Relaxed crystal structures

KYC8O8 (P4/mcc), relaxed in r2SCAN:
{"group": "P4/mcc", "cell": {"a": 6.187, "c": 11.616}, "sites": [["K", "2a", 0, 0, 0.25], ["Y", "2c", 0.5, 0.5, 0.25], ["C", "16n", 0.098, 0.4341, 0.0631], ["O", "16n", 0.2148, 0.352, 0.1395]]}

K2BaSb2O7 (I4/mmm), relaxed in r2SCAN:
{"group": "I4/mmm", "cell": {"a": 4.027, "c": 21.717}, "sites": [["K", "4e", 0, 0, 0.1942], ["Ba", "2a", 0, 0, 0], ["Sb", "4e", 0, 0, 0.4028], ["O", "2b", 0, 0, 0.5], ["O", "4e", 0, 0, 0.3163], ["O", "8g", 0, 0.5, 0.0882]]}

KSrCeSbO6 (F-43m), relaxed in r2SCAN:
{"group": "F-43m", "cell": {"a": 8.385}, "sites": [["K", "4a", 0, 0, 0], ["Sr", "4b", 0.5, 0.5, 0.5], ["Ce", "4c", 0.25, 0.25, 0.25], ["Sb", "4d", 0.75, 0.75, 0.75], ["O", "24g", 0.5136, 0.25, 0.25]]}

K3YSb2O6 (P-3m1), relaxed in r2SCAN:
{"group": "P-3m1", "cell": {"a": 6.045, "c": 7.094}, "sites": [["K", "1a", 0, 0, 0], ["K", "2d", "1/3", "2/3", 0.3549], ["Y", "1b", 0, 0, 0.5], ["Sb", "2d", "1/3", "2/3", 0.8236], ["O", "6i", 0.1726, 0.8274, 0.6902]]}
